Relaxed structures: I4/mmm In(101) on C2/c Pd5B2(100)

6 cells of In(101) on 2 of Pd5B2(100), with [1-3-1] along [001]; the film is strained by −0.4% and −4.5% in the plane and +4.1% along its normal. The learned potential PET-MAD placed the film on the substrate, for up to three pairs of terminations. DFT then relaxed up to 6 Å on each side of the interface, with the rest of the substrate held and the rest of the film rigid, and the same atoms of each slab alone.

The interface (B16In30Pd40), relaxed in r2SCAN+rVV10:
86
Lattice="0 5.4769 0 -9.9254 0 0 0 0 38.4" pbc="T T F"
Pd -6.902 1.745 7.005
Pd -1.939 1.745 7.005
Pd -7.99 4.484 7.004
Pd -3.028 4.484 7.004
B -8.723 0.889 7.466
B -3.76 0.889 7.466
B -6.17 3.627 7.464
B -1.208 3.627 7.464
Pd -9.514 2.589 8.289
Pd -4.551 2.589 8.289
Pd -5.378 5.327 8.291
Pd -0.416 5.327 8.291
Pd -7.854 0.629 9.45
Pd -2.891 0.629 9.45
Pd -7.039 3.368 9.45
Pd -2.077 3.368 9.45
B -8.454 2.201 10.735
B -3.491 2.201 10.735
B -6.439 4.939 10.733
B -1.476 4.939 10.733
Pd -5.433 1.368 10.843
Pd -0.471 1.368 10.843
Pd -9.458 4.106 10.844
Pd -4.495 4.106 10.844
Pd -7.791 0.573 12.115
Pd -2.829 0.573 12.115
Pd -7.097 3.311 12.115
Pd -2.134 3.311 12.115
Pd -9.482 2.529 13.286
Pd -4.515 2.528 13.289
Pd -5.402 5.266 13.293
Pd -0.447 5.268 13.283
B -6.423 1.683 13.584
B -1.464 1.681 13.593
B -8.465 4.42 13.587
B -3.494 4.42 13.59
Pd -2.834 0.547 14.813
Pd -7.79 0.553 14.798
Pd -7.086 3.293 14.798
Pd -2.128 3.285 14.813
Pd -0.348 1.371 15.745
Pd -9.57 4.119 15.745
Pd -5.314 1.377 15.757
Pd -4.604 4.105 15.76
B -8.928 0.237 17.013
B -3.985 0.228 16.99
B -5.947 2.978 17.024
B -0.976 2.966 16.976
Pd -2.963 2.147 17.232
Pd -7.92 2.153 17.174
Pd -6.952 4.89 17.179
Pd -1.995 4.881 17.227
Pd -5.428 1.43 18.489
Pd -0.409 1.394 18.48
Pd -4.543 4.131 18.506
Pd -9.447 4.16 18.469
In -3.006 0.637 19.645
In -1.914 3.379 19.687
In -8.083 2.262 19.917
In -6.776 5.014 19.918
In -4.946 2.715 20.845
In -9.902 5.459 20.818
In -2.729 1.184 22.695
In -7.686 4.019 22.75
In -1.303 3.877 23.05
In -6.18 1.231 23.228
In -9.347 1.465 23.334
In -4.436 4.155 23.398
In -7.809 0.684 25.982
In -4.501 0.684 25.982
In -1.192 0.684 25.982
In -9.463 3.422 25.982
In -6.155 3.422 25.982
In -2.846 3.422 25.982
In -7.786 2.513 28.75
In -4.477 2.513 28.75
In -1.169 2.513 28.75
In -9.44 5.252 28.75
In -6.132 5.252 28.75
In -2.823 5.252 28.75
In -9.418 1.624 31.526
In -6.11 1.624 31.526
In -2.801 1.624 31.526
In -7.764 4.362 31.526
In -4.455 4.362 31.526
In -1.147 4.362 31.526

The strained slab of I4/mmm In(101) alone (In30), relaxed in r2SCAN+rVV10:
30
Lattice="0 5.4769 0 -9.9254 0 0 0 0 25.6" pbc="T T F"
In -7.701 2.4 7.192
In -4.393 2.401 7.193
In -1.084 2.401 7.195
In -9.353 5.139 7.192
In -6.044 5.139 7.193
In -2.735 5.14 7.19
In -9.328 1.499 10.003
In -6.02 1.501 9.998
In -2.712 1.499 9.998
In -7.676 4.238 9.997
In -4.368 4.239 10.001
In -1.059 4.237 9.999
In -7.69 0.611 12.792
In -4.381 0.611 12.792
In -1.073 0.611 12.792
In -9.344 3.349 12.792
In -6.036 3.349 12.792
In -2.727 3.349 12.792
In -7.667 2.44 15.56
In -4.358 2.44 15.56
In -1.05 2.44 15.56
In -9.321 5.179 15.56
In -6.012 5.179 15.56
In -2.704 5.179 15.56
In -9.299 1.551 18.336
In -5.99 1.551 18.336
In -2.682 1.551 18.336
In -7.645 4.289 18.336
In -4.336 4.289 18.336
In -1.028 4.289 18.336

The interface (B16In30Pd40), relaxed in r2SCAN+rVV10:
86
Lattice="0 5.4769 0 -9.9254 0 0 0 0 38.4" pbc="T T F"
Pd -7.839 0.616 6.912
Pd -2.876 0.616 6.912
Pd -7.073 3.353 6.913
Pd -2.11 3.353 6.913
B -8.412 2.244 8.139
B -3.449 2.244 8.139
B -6.495 4.983 8.135
B -1.532 4.983 8.135
Pd -5.391 1.389 8.175
Pd -0.428 1.389 8.175
Pd -9.516 4.127 8.177
Pd -4.553 4.127 8.177
Pd -7.781 0.597 9.559
Pd -2.818 0.597 9.559
Pd -7.116 3.335 9.561
Pd -2.153 3.335 9.561
Pd -9.494 2.566 10.695
Pd -4.532 2.566 10.695
Pd -5.398 5.304 10.693
Pd -0.435 5.304 10.693
B -6.428 1.701 11.033
B -1.465 1.701 11.033
B -8.464 4.441 11.034
B -3.502 4.441 11.034
Pd -7.799 0.561 12.229
Pd -2.836 0.561 12.229
Pd -7.089 3.299 12.229
Pd -2.127 3.299 12.229
Pd -5.317 1.381 13.18
Pd -0.355 1.381 13.18
Pd -9.571 4.12 13.18
Pd -4.608 4.12 13.18
B -3.919 0.265 14.348
B -1.038 3.003 14.35
B -8.894 0.258 14.37
B -5.987 2.993 14.374
Pd -2.925 2.15 14.73
Pd -7.898 2.156 14.683
Pd -6.982 4.894 14.678
Pd -2.028 4.887 14.725
Pd -5.309 1.395 15.881
Pd -0.355 1.412 15.874
Pd -9.559 4.137 15.88
Pd -4.601 4.149 15.87
Pd -7.899 0.585 17.125
B -3.942 2.503 17.111
Pd -6.961 3.321 17.148
B -0.979 5.238 17.128
Pd -2.944 0.587 17.239
B -8.912 2.482 17.181
B -5.953 5.221 17.195
Pd -1.982 3.329 17.25
Pd -5.443 1.3 18.598
Pd -0.402 1.329 18.587
Pd -9.394 4.03 18.602
Pd -4.517 4.066 18.574
In -2.988 2.068 19.726
In -1.915 4.806 19.714
In -8 0.511 19.874
In -6.804 3.26 19.95
In -9.91 2.704 20.94
In -4.896 5.467 20.938
In -2.55 4.191 22.708
In -7.566 1.337 22.824
In -4.225 1.648 23.327
In -6.177 4.017 23.26
In -1.117 1.404 23.394
In -9.332 4.304 23.424
In -9.496 0.756 26.048
In -6.188 0.756 26.048
In -2.879 0.756 26.048
In -7.842 3.495 26.048
In -4.534 3.495 26.048
In -1.225 3.495 26.048
In -9.473 2.586 28.816
In -6.164 2.586 28.816
In -2.856 2.586 28.816
In -7.819 5.324 28.816
In -4.51 5.324 28.816
In -1.202 5.324 28.816
In -7.797 1.697 31.591
In -4.488 1.697 31.591
In -1.18 1.697 31.591
In -9.451 4.435 31.591
In -6.142 4.435 31.591
In -2.834 4.435 31.591

The interface (B16In30Pd40), relaxed in r2SCAN+rVV10:
86
Lattice="0 5.4769 0 -9.9254 0 0 0 0 38.4" pbc="T T F"
Pd -9.565 2.635 6.788
Pd -4.602 2.635 6.788
Pd -5.329 5.372 6.787
Pd -0.366 5.372 6.787
Pd -7.033 1.833 7.918
Pd -2.071 1.833 7.918
Pd -7.856 4.571 7.918
Pd -2.893 4.571 7.918
B -8.987 0.979 8.061
B -4.024 0.979 8.061
B -5.902 3.718 8.062
B -0.939 3.718 8.062
Pd -9.604 2.498 9.441
Pd -4.641 2.498 9.441
Pd -5.28 5.237 9.439
Pd -0.318 5.237 9.439
Pd -7.77 0.609 10.355
Pd -2.808 0.609 10.355
Pd -7.116 3.349 10.355
Pd -2.153 3.349 10.355
B -8.455 2.194 11.582
B -3.493 2.194 11.582
B -6.435 4.932 11.588
B -1.472 4.932 11.588
Pd -5.422 1.353 11.837
Pd -0.459 1.353 11.837
Pd -9.466 4.092 11.837
Pd -4.504 4.092 11.837
Pd -7.791 0.573 13.057
Pd -2.829 0.573 13.057
Pd -7.097 3.311 13.057
Pd -2.134 3.311 13.057
Pd -9.469 2.506 14.32
Pd -4.498 2.508 14.336
Pd -5.426 5.243 14.324
Pd -0.471 5.248 14.336
B -6.426 1.682 14.419
B -1.47 1.685 14.446
B -8.466 4.421 14.416
B -3.499 4.424 14.44
Pd -7.812 0.492 15.734
Pd -2.876 0.523 15.738
Pd -7.087 3.229 15.733
Pd -2.103 3.263 15.739
Pd -5.386 1.32 16.87
Pd -0.427 1.331 16.86
Pd -9.518 4.059 16.862
Pd -4.553 4.069 16.868
B -8.709 0.314 17.616
B -3.761 0.347 17.635
B -6.203 3.052 17.616
B -1.214 3.087 17.633
Pd -7.923 2.099 18.347
Pd -6.992 4.838 18.344
Pd -2.942 2.138 18.366
Pd -2.03 4.877 18.36
In -0.222 0.99 19.733
In -4.805 3.683 19.732
In -6.457 1.067 20.436
In -8.536 3.832 20.392
In -3.39 0.727 20.641
In -1.662 3.486 20.66
In -5.148 3.634 22.836
In -0.176 0.922 22.873
In -6.816 0.862 23.402
In -8.438 3.611 23.401
In -1.836 3.735 23.549
In -3.521 0.984 23.551
In -8.446 0.127 26.185
In -5.137 0.127 26.185
In -1.829 0.127 26.185
In -6.791 2.865 26.185
In -3.483 2.865 26.185
In -0.174 2.865 26.185
In -8.422 1.956 28.953
In -5.114 1.956 28.953
In -1.805 1.956 28.953
In -6.768 4.694 28.953
In -3.46 4.694 28.953
In -0.151 4.694 28.953
In -6.746 1.067 31.728
In -3.438 1.067 31.728
In -0.129 1.067 31.728
In -8.4 3.805 31.728
In -5.092 3.805 31.728
In -1.783 3.805 31.728
